Relaxed point defects in LiP3H2 (Pna21)

Each is one defect in a periodic cell, named by the atoms that it adds and removes. Nearby atoms may have rearranged, and its site needn't be the most stable one. Unless it was free, the lattice is the bulk crystal's, which may come from another functional.

One interstitial P atom (H32Li16P49, charge -1), loosely relaxed in r2SCAN:
97
Lattice="-7.8305 0 9.811 -7.8305 0 -9.811 -7.8305 -10.5186 0" pbc="T T T"
Li -10.764 -2.478 -8.058
Li -6.873 -0.113 -8.085
H -13.086 -7.167 -6.121
H -9.23 -0.703 -6.039
H -15.669 -8.747 -5.883
H -9.164 -5.903 -5.923
H -11.672 -4.45 -5.816
H -7.783 -3.445 -5.796
P -13.925 -6.086 -5.716
P -6.124 -0.838 -5.699
P -9.968 -7.039 -5.618
P -10.04 -1.813 -5.65
P -12.303 -10.198 -4.779
P -16.274 -8.252 -4.697
P -12.349 -4.927 -4.662
P -8.434 -2.956 -4.633
P -14.802 -6.892 -3.878
P -10.949 -6.327 -3.781
P -7.012 -1.54 -3.813
P -10.925 -1.053 -3.794
Li -12.688 -8.162 -3.244
Li -16.669 -10.312 -3.086
Li -16.564 -5.162 -3.089
Li -8.836 -5.068 -3.134
Li -12.713 -2.814 -3.13
Li -4.888 -2.763 -3.131
H -10.36 -8.681 -1.186
H -15.694 -7.559 -1.248
H -14.243 -4.566 -1.063
H -6.42 -4.638 -1.145
H -10.38 -3.292 -1.113
H -14.359 -9.97 -1.039
H -12.116 -0.677 -1.039
P -13.379 -8.942 -0.902
H -7.957 -7.001 -0.937
H -11.814 -6.006 -0.927
H -15.693 -1.812 -0.928
H -7.79 -1.786 -0.927
H -3.839 -0.924 -0.93
P -9.49 -9.736 -0.774
P -21.342 -8.613 -0.766
H -19.538 -6.161 -0.84
P -5.603 -3.522 -0.785
H -18.107 -8.486 -0.733
P -17.324 -4.503 -0.691
P -9.552 -4.396 -0.745
P -13.441 -3.435 -0.709
P -17.474 -9.769 -0.641
P -14.731 -7.326 -0.222
P -11.378 -0.364 0.139
P -7.287 -7.464 0.226
P -7.148 -2.3 0.231
P -3.218 -0.408 0.238
P -18.921 -5.653 0.335
P -11.149 -5.578 0.254
P -15.052 -2.256 0.258
P -12.494 -9.515 1.016
P -20.456 -9.389 1.079
P -8.666 -8.899 1.076
P -12.555 -4.196 1.148
P -4.707 -4.229 1.088
P -16.461 -3.644 1.135
P -8.627 -3.633 1.094
P -16.698 -9.744 1.411
P -15.675 -7.85 1.585
Li -18.342 -7.849 1.739
Li -10.802 -7.708 1.711
Li -6.855 -5.392 1.723
Li -10.766 -2.392 1.691
Li -6.687 -0.222 1.733
Li -14.761 -5.442 1.775
H -13.184 -1.983 3.746
H -19.471 -9.844 3.827
H -13.147 -7.068 3.786
H -9.222 -5.965 3.755
H -5.272 -1.942 3.829
H -9.179 -0.814 3.771
H -11.712 -9.703 4.005
H -15.534 -8.625 4.078
P -10.048 -7.063 4.145
H -11.66 -4.377 4.064
H -7.745 -3.507 4.053
P -13.934 -5.96 4.217
P -10.008 -1.897 4.18
P -6.107 -0.838 4.181
P -12.354 -10.173 5.181
P -16.214 -8.182 5.247
P -12.303 -4.867 5.232
P -8.406 -3.03 5.216
P -10.89 -6.308 6.029
P -7.006 -1.593 6.036
P -10.923 -1.051 5.988
P -14.809 -6.755 6.074
Li -16.623 -10.349 6.632
Li -12.708 -8.016 6.666
H -14.342 -9.705 8.646
H -10.334 -3.43 8.69

One interstitial P atom (H32Li16P49, charge -3), loosely relaxed in r2SCAN:
97
Lattice="-7.8305 0 9.811 -7.8305 0 -9.811 -7.8305 -10.5186 0" pbc="T T T"
Li -10.708 -2.5 -7.951
Li -6.787 -0.1 -7.859
H -13.144 -7.192 -6.001
H -9.215 -0.785 -5.952
H -11.81 -4.363 -5.899
H -15.607 -8.746 -5.772
P -10.034 -7.041 -5.691
P -13.972 -6.085 -5.647
P -9.948 -1.913 -5.477
P -5.869 -0.59 -5.535
H -11.486 -9.424 -5.266
P -12.383 -4.856 -4.699
P -16.296 -8.237 -4.638
P -8.321 -2.968 -4.47
P -12.215 -10 -4.186
P -10.886 -6.166 -3.873
P -14.879 -6.827 -3.792
P -6.944 -1.462 -3.768
P -10.988 -1.005 -3.771
Li -16.619 -10.414 -3.172
Li -16.705 -5.091 -3.209
Li -8.797 -4.927 -3.07
Li -4.919 -2.739 -3.099
Li -12.697 -2.835 -3.044
Li -12.623 -7.809 -2.927
H -15.911 -2.809 -1.765
H -18.157 -8.584 -1.174
H -14.257 -9.733 -1.104
H -10.275 -8.703 -1.058
H -10.689 -6.835 -1.118
H -6.532 -4.508 -1.064
P -17.705 -4.614 -0.952
H -7.907 -7.102 -0.917
H -14.177 -4.863 -0.946
H -10.432 -3.316 -0.923
H -11.705 -0.858 -0.928
P -17.338 -9.678 -0.764
P -21.292 -8.728 -0.8
H -15.662 -6.996 -0.849
H -8.046 -1.859 -0.822
H -3.916 -0.882 -0.805
P -9.474 -9.811 -0.651
P -13.445 -8.638 -0.681
P -9.637 -4.476 -0.671
P -13.561 -3.596 -0.732
P -5.74 -3.384 -0.678
P -15.408 -2.405 -0.473
P -11.12 -5.939 -0.107
P -7.219 -7.561 0.236
P -11.09 -0.347 0.244
P -15.035 -7.474 0.331
P -19.193 -5.659 0.255
P -7.363 -2.279 0.352
P -3.295 -0.379 0.369
P -16.644 -3.678 0.786
P -20.371 -9.477 1.045
P -12.544 -9.457 1.142
P -16.484 -8.894 1.101
P -8.584 -8.959 1.161
P -4.818 -4.163 1.161
P -8.719 -3.754 1.194
P -12.923 -3.626 1.399
Li -10.724 -7.651 1.646
Li -18.63 -7.712 1.73
Li -6.876 -0.137 1.725
Li -6.903 -5.433 1.763
Li -14.842 -5.157 1.782
Li -10.791 -2.432 1.823
P -14.553 -2.487 2.271
H -15.033 -3.305 3.343
H -16.999 -5.987 3.697
H -9.194 -6 3.702
H -5.248 -1.852 3.671
H -13.247 -7.138 3.759
H -11.822 -4.372 3.943
H -7.849 -3.369 3.917
H -9.246 -0.582 3.925
H -11.663 -9.694 3.953
H -15.639 -8.705 4.032
H -12.638 -1.474 3.958
P -10.031 -7.093 4.078
P -14.047 -6.019 4.145
P -6.092 -0.776 4.086
P -10.053 -1.707 4.278
P -12.36 -10.114 5.116
P -12.418 -4.877 5.128
P -8.417 -2.925 5.14
P -16.306 -8.22 5.189
P -10.968 -6.293 5.894
P -6.92 -1.578 5.942
P -14.896 -6.806 6.018
P -10.833 -1.057 6.238
Li -12.763 -8.03 6.58
Li -16.523 -10.42 6.775
H -10.765 -3.615 8.348
H -14.281 -9.844 8.663
H -12.185 -6.179 9.031

One interstitial P atom (H32Li16P49, charge +2, atomic moments summing to 0.4 μB), loosely relaxed in r2SCAN:
97
Lattice="-7.8305 0 9.811 -7.8305 0 -9.811 -7.8305 -10.5186 0" pbc="T T T"
Li -10.925 -2.479 -8.143
Li -6.963 -0.339 -8.102
H -7.819 -3.35 -6.068
H -9.331 -0.668 -6.125
H -15.592 -8.642 -5.867
H -13.119 -7.341 -5.881
H -11.706 -4.575 -5.88
P -10.127 -1.806 -5.794
H -11.76 -9.66 -5.703
P -10.058 -7.146 -5.621
P -13.938 -6.208 -5.579
P -6.152 -0.813 -5.639
P -8.507 -3 -4.877
P -16.261 -8.278 -4.669
P -12.347 -4.972 -4.677
P -12.434 -10.152 -4.551
P -7.123 -1.665 -3.874
P -11.037 -1.138 -3.914
P -10.939 -6.354 -3.771
P -14.895 -6.874 -3.728
Li -8.843 -5.098 -3.506
Li -16.705 -10.416 -3.398
Li -12.872 -2.918 -3.28
Li -16.715 -5.139 -3.197
Li -4.955 -2.851 -3.186
Li -12.745 -8.016 -3.078
H -11.735 -0.212 -1.69
H -17.985 -8.331 -1.372
H -7.61 -1.545 -1.259
H -6.685 -4.451 -1.152
H -14.16 -9.594 -1.096
H -10.332 -8.597 -1.057
H -22.233 -10.122 -1.021
P -17.127 -9.422 -1.031
H -15.801 -1.928 -0.976
H -15.615 -6.886 -0.856
H -4.146 -0.68 -0.921
H -7.786 -7.254 -0.821
P -17.523 -4.551 -0.793
P -13.518 -3.498 -0.793
P -5.727 -3.465 -0.775
P -9.595 -9.767 -0.702
P -21.385 -9.007 -0.745
H -11 -5.558 -0.679
P -13.356 -8.505 -0.637
H -8.534 -4.792 -0.547
P -10.414 -2.327 -0.512
P -11.017 -0.155 -0.473
H -13.879 -4.829 -0.427
P -7.033 -1.869 -0.005
P -19.148 -5.682 0.205
P -15.18 -2.396 0.212
P -15.019 -7.413 0.321
P -3.436 -0.342 0.263
P -7.189 -7.771 0.36
P -10.874 -5.523 0.736
P -11.967 -3.207 0.708
P -8.82 -4.79 0.833
P -20.187 -9.755 0.964
P -16.488 -8.877 0.987
P -4.882 -4.254 1.079
P -16.642 -3.744 1.051
P -8.889 -2.527 1.072
P -12.548 -9.383 1.198
P -8.688 -9.089 1.182
Li -18.639 -7.759 1.721
Li -6.853 -0.005 1.769
Li -10.748 -7.806 1.888
Li -6.731 -5.752 1.863
Li -15.163 -5.533 2.02
Li -11.976 -1.465 2.413
H -5.423 -1.985 3.693
H -13.131 -7.243 3.786
H -17.078 -6.032 3.789
H -11.829 -9.738 3.928
H -9.256 -5.952 3.891
H -7.986 -3.429 3.858
H -13.14 -1.946 3.89
H -9.316 -0.632 3.868
H -15.616 -8.755 4.005
H -11.65 -4.543 4.016
P -6.233 -0.88 4.093
P -10.048 -7.098 4.207
P -13.933 -6.129 4.17
P -10.171 -1.722 4.207
P -12.467 -10.233 5.095
P -8.594 -3.023 5.076
P -16.271 -8.3 5.182
P -12.342 -4.964 5.184
P -7.135 -1.665 5.932
P -14.865 -6.864 6.017
P -10.99 -6.415 6.067
P -11.027 -1.046 6.107
Li -12.805 -8.172 6.643
Li -16.687 -10.402 6.693
H -10.484 -3.433 8.615
H -11.983 -6.118 8.84

One interstitial P atom (H32Li16P49, charge -2, atomic moments summing to 0.5 μB), loosely relaxed in r2SCAN:
97
Lattice="-7.8305 0 9.811 -7.8305 0 -9.811 -7.8305 -10.5186 0" pbc="T T T"
Li -10.764 -2.445 -7.956
Li -6.824 -0.134 -7.959
H -13.152 -7.191 -6.015
H -9.188 -0.785 -5.971
H -11.783 -4.389 -5.887
H -15.635 -8.716 -5.794
P -10.037 -7.059 -5.69
P -13.974 -6.082 -5.651
P -9.936 -1.914 -5.52
P -5.902 -0.628 -5.538
H -11.518 -9.489 -5.402
P -12.375 -4.877 -4.693
P -16.302 -8.23 -4.64
P -8.301 -3.01 -4.544
P -12.234 -10.038 -4.301
P -10.893 -6.208 -3.865
P -14.876 -6.828 -3.795
P -6.957 -1.503 -3.773
P -10.948 -1.035 -3.783
Li -16.612 -10.4 -3.174
Li -16.693 -5.093 -3.204
Li -8.807 -4.948 -3.074
Li -12.673 -2.836 -3.079
Li -4.92 -2.753 -3.084
Li -12.663 -7.856 -2.977
H -15.921 -2.733 -1.759
H -18.17 -8.593 -1.17
H -14.271 -9.727 -1.09
H -10.287 -8.665 -1.063
H -10.782 -6.781 -1.128
H -6.511 -4.53 -1.048
H -7.92 -7.106 -0.913
H -15.699 -7.015 -0.882
H -14.186 -4.815 -0.909
P -17.627 -4.6 -0.889
H -10.423 -3.283 -0.917
H -11.725 -0.849 -0.943
P -17.347 -9.688 -0.766
P -21.299 -8.719 -0.79
H -8.011 -1.858 -0.829
H -3.958 -0.845 -0.809
P -9.501 -9.785 -0.657
P -13.455 -8.628 -0.687
P -9.636 -4.452 -0.674
P -13.544 -3.56 -0.726
P -5.716 -3.405 -0.673
P -15.378 -2.325 -0.499
P -11.132 -5.892 -0.078
P -7.228 -7.554 0.243
P -11.107 -0.352 0.233
P -15.069 -7.475 0.304
P -19.139 -5.652 0.3
P -7.334 -2.28 0.347
P -3.326 -0.347 0.361
P -16.615 -3.554 0.823
P -20.386 -9.489 1.052
P -12.56 -9.42 1.149
P -16.495 -8.903 1.098
P -8.602 -8.954 1.16
P -4.793 -4.165 1.169
P -8.701 -3.747 1.189
P -12.958 -3.713 1.421
Li -10.731 -7.627 1.665
Li -6.869 -0.131 1.73
Li -18.64 -7.737 1.753
Li -6.894 -5.436 1.759
Li -14.884 -5.271 1.78
Li -10.772 -2.441 1.816
P -14.582 -2.581 2.247
H -14.965 -3.182 3.547
H -17.013 -5.994 3.701
H -9.21 -5.973 3.743
H -5.244 -1.865 3.685
H -13.225 -7.144 3.777
H -7.822 -3.387 3.945
H -12.71 -1.551 3.914
H -9.243 -0.604 3.9
H -11.631 -9.696 3.963
H -15.628 -8.711 4.023
H -11.809 -4.38 3.973
P -10.047 -7.069 4.112
P -6.071 -0.774 4.092
P -14.039 -6.036 4.162
P -10.038 -1.732 4.267
P -12.32 -10.133 5.125
P -16.302 -8.234 5.179
P -12.423 -4.876 5.153
P -8.398 -2.927 5.158
P -10.978 -6.286 5.939
P -6.916 -1.558 5.948
P -14.899 -6.823 6.025
P -10.853 -1.054 6.197
Li -12.76 -8.044 6.596
Li -16.537 -10.389 6.761
H -10.675 -3.592 8.412
H -14.288 -9.83 8.658
H -12.086 -6.17 9.04

One interstitial H atom (H33Li16P48, charge +1), loosely relaxed in r2SCAN:
97
Lattice="-7.8305 0 9.811 -7.8305 0 -9.811 -7.8305 -10.5186 0" pbc="T T T"
H -9.274 -3.017 -8.093
Li -6.821 -0.101 -8.038
H -9.217 -0.692 -6.085
H -13.146 -7.216 -6.011
H -11.673 -4.51 -5.871
H -7.808 -3.442 -5.886
H -15.593 -8.691 -5.803
P -13.955 -6.094 -5.655
P -10.052 -1.779 -5.691
P -6.128 -0.845 -5.673
P -10.029 -7.077 -5.646
P -12.378 -10.18 -4.661
P -12.336 -4.93 -4.686
P -8.47 -2.997 -4.711
P -16.25 -8.24 -4.628
P -14.843 -6.823 -3.782
P -10.936 -6.326 -3.795
P -7.056 -1.611 -3.838
P -10.935 -1.029 -3.833
Li -16.634 -10.353 -3.155
Li -12.729 -8.069 -3.17
Li -16.647 -5.07 -3.222
Li -8.818 -5.1 -3.178
Li -12.7 -2.803 -3.244
Li -4.917 -2.803 -3.208
H -14.236 -4.535 -1.163
H -6.481 -4.52 -1.185
H -14.272 -9.864 -1.126
H -18.19 -8.584 -1.145
H -10.326 -8.62 -1.141
H -10.344 -3.348 -1.142
H -15.643 -1.883 -1.055
H -3.933 -0.816 -0.967
H -15.659 -7.071 -0.947
H -7.889 -7.096 -0.923
H -11.761 -6.082 -0.95
H -7.927 -1.799 -0.936
H -11.817 -0.765 -0.931
P -17.373 -9.691 -0.762
P -9.501 -9.72 -0.755
P -13.445 -8.756 -0.769
P -9.515 -4.447 -0.762
P -17.419 -4.327 -0.802
P -13.361 -3.464 -0.796
P -5.663 -3.417 -0.797
P -21.271 -8.676 -0.739
P -14.924 -2.21 0.123
P -15.026 -7.567 0.225
P -11.104 -5.632 0.226
P -7.255 -2.26 0.226
P -3.285 -0.365 0.212
P -11.149 -0.324 0.243
P -7.231 -7.538 0.255
P -18.955 -5.515 0.289
P -16.199 -3.803 0.941
P -12.541 -9.506 1.087
P -20.373 -9.43 1.121
P -8.636 -8.952 1.11
P -16.479 -8.917 1.088
P -12.518 -4.224 1.079
P -4.805 -4.192 1.07
P -8.643 -3.674 1.097
Li -10.752 -2.441 1.736
Li -6.886 -0.155 1.731
Li -18.583 -7.698 1.771
Li -10.757 -7.742 1.762
Li -14.498 -5.596 1.784
Li -6.895 -5.45 1.763
Li -3.684 -2.155 2.031
H -17.031 -5.968 3.81
H -9.223 -5.977 3.807
H -13.13 -1.951 3.777
H -5.306 -1.917 3.775
H -9.223 -0.68 3.793
H -13.078 -7.241 3.871
H -7.797 -3.425 3.939
H -19.558 -9.719 3.975
H -11.732 -9.675 3.967
H -15.599 -8.688 3.983
H -11.681 -4.488 3.995
P -10.046 -1.793 4.147
P -6.136 -0.805 4.145
P -10.033 -7.09 4.188
P -13.917 -6.129 4.192
P -12.367 -10.152 5.144
P -8.445 -2.975 5.119
P -16.262 -8.249 5.16
P -12.334 -4.931 5.176
P -14.855 -6.849 6.037
P -10.921 -6.326 6.047
P -7.02 -1.593 5.991
P -10.953 -1.056 6.002
Li -16.65 -10.359 6.625
Li -12.727 -8.054 6.67
H -14.242 -9.796 8.69
H -11.722 -6.039 8.923
H -10.298 -3.103 8.881

One interstitial H atom (H33Li16P48, charge -1), loosely relaxed in r2SCAN:
97
Lattice="-7.8305 0 9.811 -7.8305 0 -9.811 -7.8305 -10.5186 0" pbc="T T T"
Li -10.423 -2.696 -8.521
Li -6.875 -0.175 -8.036
H -13.196 -7.213 -6.032
H -9.242 -0.808 -6.011
H -11.753 -4.478 -5.908
H -15.62 -8.723 -5.821
P -10.063 -7.087 -5.674
P -14.001 -6.094 -5.661
H -7.757 -3.568 -5.593
P -10.025 -1.927 -5.603
P -6.084 -0.71 -5.562
P -16.296 -8.256 -4.662
P -12.38 -4.919 -4.714
P -12.308 -10.123 -4.514
P -8.412 -2.967 -4.486
P -14.906 -6.835 -3.801
P -10.95 -6.287 -3.834
P -10.945 -1.089 -3.777
P -6.977 -1.539 -3.729
Li -12.71 -2.861 -3.194
Li -16.664 -10.357 -3.138
Li -12.752 -7.992 -3.112
Li -16.776 -5.094 -3.068
Li -8.804 -5.125 -3.123
Li -4.867 -2.825 -3.099
H -14.299 -9.726 -1.126
H -18.184 -8.561 -1.093
H -10.342 -8.586 -1.145
H -6.465 -4.501 -1.116
H -10.33 -3.388 -1.147
H -22.067 -9.859 -1.041
H -14.362 -4.575 -1.047
H -15.739 -2.189 -1.018
H -3.979 -0.771 -0.984
H -7.879 -7.092 -0.933
H -15.718 -7.032 -0.879
H -11.707 -6.116 -0.941
H -7.897 -1.805 -0.9
H -11.803 -0.764 -0.882
P -9.536 -9.704 -0.769
P -17.512 -4.283 -0.817
P -13.376 -3.566 -0.84
P -17.368 -9.671 -0.717
P -21.275 -8.711 -0.723
P -13.462 -8.643 -0.718
P -9.489 -4.468 -0.74
P -5.633 -3.417 -0.696
P -14.757 -2.052 -0.008
P -18.976 -5.552 0.138
P -7.233 -7.547 0.247
P -11.074 -5.65 0.241
P -3.316 -0.361 0.203
P -15.065 -7.483 0.298
P -7.241 -2.258 0.275
P -11.143 -0.312 0.292
P -12.553 -9.481 1.095
P -20.369 -9.413 1.147
P -8.648 -8.953 1.093
P -16.469 -8.906 1.136
P -12.506 -4.246 1.055
P -4.748 -4.235 1.127
P -8.65 -3.672 1.12
Li -10.762 -7.759 1.727
Li -18.595 -7.616 1.66
Li -6.859 -5.429 1.73
P -15.776 -2.955 1.666
Li -10.776 -2.459 1.748
Li -14.673 -5.255 1.775
Li -6.851 -0.157 1.751
H -14.995 -2.196 2.61
H -13.186 -7.2 3.736
H -9.258 -6.015 3.733
H -5.286 -1.963 3.739
H -17.048 -6 3.758
H -13.077 -1.786 3.833
H -9.227 -0.702 3.802
H -11.694 -9.754 3.987
H -15.66 -8.735 3.964
H -11.74 -4.465 3.983
H -7.842 -3.484 3.969
H -19.492 -9.615 4.138
P -10.07 -7.127 4.113
P -13.988 -6.089 4.136
P -6.109 -0.865 4.132
P -10.055 -1.806 4.175
P -16.304 -8.269 5.141
P -12.352 -10.22 5.157
P -12.376 -4.955 5.155
P -8.466 -3.008 5.152
P -14.873 -6.882 5.986
P -10.963 -6.376 5.967
P -7.008 -1.633 5.98
P -10.91 -1.069 6.058
Li -12.745 -8.104 6.65
Li -16.6 -10.398 6.675
H -10.592 -3.407 8.321
H -11.946 -6.093 8.896

Li in place of one P atom (H32Li17P47, charge +2), loosely relaxed in r2SCAN:
96
Lattice="-7.8305 0 9.811 -7.8305 0 -9.811 -7.8305 -10.5186 0" pbc="T T T"
Li -10.792 -2.45 -8.055
Li -6.68 -0.149 -8.052
Li -12.781 -6.954 -7.93
H -15.582 -8.58 -6.02
H -13.129 -7.197 -5.958
H -9.196 -0.759 -6.016
H -11.681 -4.471 -5.775
H -7.781 -3.493 -5.849
P -10.008 -7.092 -5.714
P -6.052 -0.901 -5.655
P -13.961 -6.068 -5.616
P -10.021 -1.86 -5.627
P -16.262 -8.251 -4.818
P -8.419 -3.048 -4.661
P -12.324 -10.248 -4.604
P -12.329 -4.948 -4.605
P -14.888 -6.894 -3.823
P -10.962 -6.44 -3.837
P -6.983 -1.657 -3.814
P -10.885 -1.089 -3.76
Li -16.574 -10.379 -3.435
Li -8.84 -5.182 -3.197
Li -16.631 -5.116 -3.194
Li -12.828 -8.177 -3.133
Li -4.878 -2.884 -3.129
Li -12.679 -2.803 -3.121
H -18.008 -8.137 -1.464
P -17.124 -9.217 -1.199
H -14.256 -4.459 -1.158
H -10.378 -3.417 -1.234
H -21.907 -9.9 -1.061
H -6.448 -4.799 -1.074
H -14.337 -10.236 -0.986
H -10.304 -8.472 -1.046
H -19.386 -6.151 -0.99
H -11.876 -6.063 -0.977
H -7.73 -1.937 -1.007
H -15.621 -1.714 -0.93
H -3.97 -0.72 -0.947
P -21.152 -8.724 -0.781
H -15.658 -6.944 -0.843
P -9.578 -4.518 -0.803
P -17.255 -4.364 -0.78
P -9.539 -9.635 -0.733
P -13.736 -8.972 -0.72
H -7.662 -6.927 -0.741
P -5.61 -3.696 -0.74
P -13.413 -3.385 -0.738
H -11.054 -0.691 -0.738
P -15.656 -8.072 0.026
P -18.76 -5.654 0.184
P -11.192 -5.652 0.199
P -7.178 -2.441 0.201
P -14.982 -2.187 0.246
P -18.324 -10.4 0.287
P -7.084 -7.632 0.348
P -3.347 -0.277 0.251
P -20.065 -9.341 1.038
P -8.726 -3.689 1.042
P -12.656 -9.457 1.14
P -8.574 -8.971 1.135
P -4.648 -4.427 1.106
P -12.563 -4.232 1.097
P -16.449 -3.551 1.086
Li -17.952 -7.729 1.555
Li -10.784 -7.723 1.706
Li -6.548 -0.572 1.826
Li -7.082 -5.355 1.885
Li -10.791 -2.533 1.887
Li -14.714 -5.163 1.972
H -9.266 -5.921 3.745
H -13.138 -7.22 3.778
H -17.033 -5.945 3.822
H -13.052 -2.008 3.798
H -15.582 -8.733 3.93
H -5.235 -2.033 3.932
H -9.189 -0.707 3.881
H -11.66 -9.801 3.98
H -11.719 -4.48 3.996
H -7.72 -3.416 4.014
H -19.47 -9.769 4.058
P -10.063 -7.054 4.101
P -13.952 -6.12 4.186
P -9.999 -1.834 4.222
P -6.067 -0.911 4.251
P -16.259 -8.299 5.102
P -12.299 -10.214 5.179
P -12.354 -4.949 5.176
P -8.396 -3.011 5.197
P -14.872 -6.912 6.011
P -10.919 -6.348 5.994
P -7.002 -1.612 6.096
P -10.916 -1.126 6.084
Li -12.721 -8.09 6.571
Li -16.649 -10.373 6.669
H -10.337 -3.338 8.638

Li in place of one P atom (H32Li17P47, charge -2), loosely relaxed in r2SCAN:
96
Lattice="-7.8305 0 9.811 -7.8305 0 -9.811 -7.8305 -10.5186 0" pbc="T T T"
Li -10.847 -2.255 -8.097
Li -6.839 -0.154 -8.12
H -13.148 -7.095 -6.084
H -9.213 -0.711 -5.986
H -15.568 -8.628 -5.858
H -9.295 -5.945 -5.938
H -7.963 -3.543 -5.823
P -6.125 -1.004 -5.788
P -13.94 -5.979 -5.671
H -11.574 -4.471 -5.724
P -10.073 -7.098 -5.616
P -10.091 -1.765 -5.59
P -12.344 -10.262 -4.943
P -16.208 -8.208 -4.662
P -12.308 -4.925 -4.596
P -8.531 -3.01 -4.637
P -6.969 -1.712 -3.893
P -14.827 -6.775 -3.829
P -11.009 -6.436 -3.735
P -10.925 -0.97 -3.729
Li -12.978 -8.38 -3.298
Li -8.895 -5.148 -3.137
Li -12.701 -2.762 -3.126
Li -4.842 -2.779 -3.11
Li -16.647 -5.128 -3.035
Li -15.627 -10.088 -2.733
H -13.829 -9.568 -2.205
H -3.899 -0.521 -1.203
H -18.014 -8.626 -1.051
H -10.298 -8.496 -1.126
H -14.314 -4.567 -1.082
H -6.436 -4.535 -1.093
H -10.404 -3.372 -1.105
H -15.712 -1.803 -0.951
H -11.702 -0.826 -0.985
H -7.798 -7.027 -0.917
H -11.841 -6.101 -0.865
H -7.931 -1.82 -0.906
P -9.493 -9.631 -0.805
P -21.245 -8.701 -0.796
P -9.591 -4.483 -0.726
P -17.403 -4.352 -0.672
P -13.484 -3.462 -0.724
P -5.642 -3.406 -0.728
P -17.222 -9.742 -0.64
Li -13.81 -8.922 -0.513
H -16.462 -6.741 -0.316
P -3.27 -0.368 0.069
P -7.156 -7.528 0.246
P -15.069 -2.236 0.238
P -11.085 -0.383 0.215
P -11.192 -5.638 0.308
P -18.984 -5.538 0.34
P -7.269 -2.274 0.266
P -15.362 -7.306 0.401
P -20.356 -9.497 1.036
P -8.602 -8.911 1.069
P -12.599 -4.217 1.137
P -4.753 -4.126 1.149
P -8.668 -3.704 1.106
P -16.5 -3.558 1.16
P -12.346 -9.699 1.316
P -16.435 -9.014 1.269
Li -6.835 -5.395 1.734
Li -10.791 -2.483 1.721
Li -6.722 -0.167 1.747
Li -10.799 -7.861 1.778
Li -18.539 -7.79 1.752
Li -14.804 -5.373 1.837
H -19.503 -10.019 3.642
H -13.136 -2.11 3.641
H -9.164 -0.851 3.69
H -13.185 -7.118 3.777
H -9.249 -5.962 3.791
H -5.308 -1.941 3.81
H -15.61 -8.65 3.949
H -11.807 -9.758 3.971
H -11.692 -4.424 4.072
H -7.783 -3.563 4.068
P -10.013 -1.914 4.125
P -10.033 -7.095 4.164
P -13.969 -6.007 4.212
P -6.148 -0.849 4.183
P -16.256 -8.238 5.145
P -12.4 -10.184 5.2
P -12.324 -4.926 5.241
P -8.453 -3.052 5.211
P -10.936 -1.04 5.908
P -14.866 -6.835 6.038
P -10.914 -6.359 6.039
P -7.046 -1.63 6.033
Li -16.643 -10.352 6.629
Li -12.728 -8.079 6.624
H -14.285 -9.765 8.624
H -10.407 -3.239 8.801
H -11.797 -6.018 8.978

Li in place of one P atom (H32Li17P47, charge +1, atomic moments summing to 0.5 μB), loosely relaxed in r2SCAN:
96
Lattice="-7.8305 0 9.811 -7.8305 0 -9.811 -7.8305 -10.5186 0" pbc="T T T"
Li -12.833 -6.934 -7.972
Li -10.756 -2.551 -8.001
Li -6.915 -0.19 -7.955
H -15.631 -8.66 -5.983
H -13.139 -7.216 -6.034
H -9.19 -0.746 -6.003
H -11.696 -4.47 -5.868
H -7.755 -3.451 -5.769
P -13.961 -6.09 -5.667
P -10.017 -1.836 -5.591
P -6.108 -0.891 -5.61
P -16.271 -8.279 -4.773
P -12.299 -4.974 -4.685
P -12.309 -10.26 -4.649
P -8.421 -3.006 -4.596
P -10.895 -6.446 -3.965
P -14.842 -6.93 -3.858
P -7.02 -1.586 -3.739
P -10.883 -1.03 -3.739
Li -12.69 -8.157 -3.216
Li -16.62 -5.177 -3.161
Li -8.827 -5.179 -3.216
Li -4.914 -2.868 -3.158
Li -16.607 -10.208 -3.068
Li -12.656 -2.806 -3.123
H -10.434 -3.39 -1.256
H -14.935 -6.632 -1.233
H -14.275 -4.48 -1.187
H -22.116 -9.882 -1.096
H -14.144 -9.928 -1.076
H -10.372 -8.651 -1.119
H -6.505 -4.701 -1.107
H -11.82 -6.105 -1
H -7.743 -1.832 -1.005
H -17.635 -7.921 -0.899
H -15.717 -1.819 -0.857
H -3.958 -0.838 -0.859
P -21.297 -8.761 -0.765
P -13.337 -8.796 -0.759
H -7.846 -6.964 -0.836
P -9.594 -4.462 -0.831
P -9.535 -9.742 -0.733
P -16.611 -8.9 -0.725
P -17.302 -4.466 -0.746
P -5.646 -3.621 -0.749
P -13.445 -3.41 -0.726
H -11.088 -0.24 -0.622
P -15.019 -7.516 -0.114
P -18.878 -5.705 0.187
P -11.166 -5.655 0.178
P -7.206 -2.354 0.2
P -7.216 -7.586 0.275
P -15.049 -2.284 0.307
P -3.284 -0.392 0.31
P -10.961 -0.117 0.785
P -8.759 -3.616 1.016
P -8.658 -8.945 1.119
P -4.714 -4.401 1.089
P -12.599 -4.311 1.086
P -16.449 -3.727 1.134
P -12.517 -9.473 1.153
P -20.477 -9.366 1.179
Li -18.105 -8.14 1.287
Li -10.768 -7.694 1.743
Li -14.722 -5.553 1.728
Li -7.121 -5.323 1.828
Li -10.902 -2.502 1.838
Li -6.632 -0.387 1.757
H -17.006 -6.081 3.624
H -13.111 -7.254 3.777
H -9.223 -5.926 3.793
H -13.154 -2.031 3.844
H -5.238 -2.003 3.848
H -9.216 -0.804 3.82
H -15.523 -8.817 3.942
H -19.478 -9.84 3.977
H -11.692 -9.758 3.986
P -17.813 -7.205 3.975
H -11.719 -4.495 3.97
H -7.746 -3.494 4.008
P -10.041 -7.05 4.129
P -13.947 -6.151 4.133
P -10.022 -1.917 4.209
P -6.078 -0.9 4.2
P -16.238 -8.34 5.074
P -12.375 -4.957 5.141
P -12.327 -10.205 5.175
P -8.4 -3.061 5.193
P -14.873 -6.921 5.967
P -10.942 -6.342 5.999
P -6.993 -1.647 6.045
P -10.918 -1.145 6.056
Li -12.722 -8.102 6.62
Li -16.633 -10.416 6.652
H -10.344 -3.395 8.702
H -11.678 -6.142 8.803
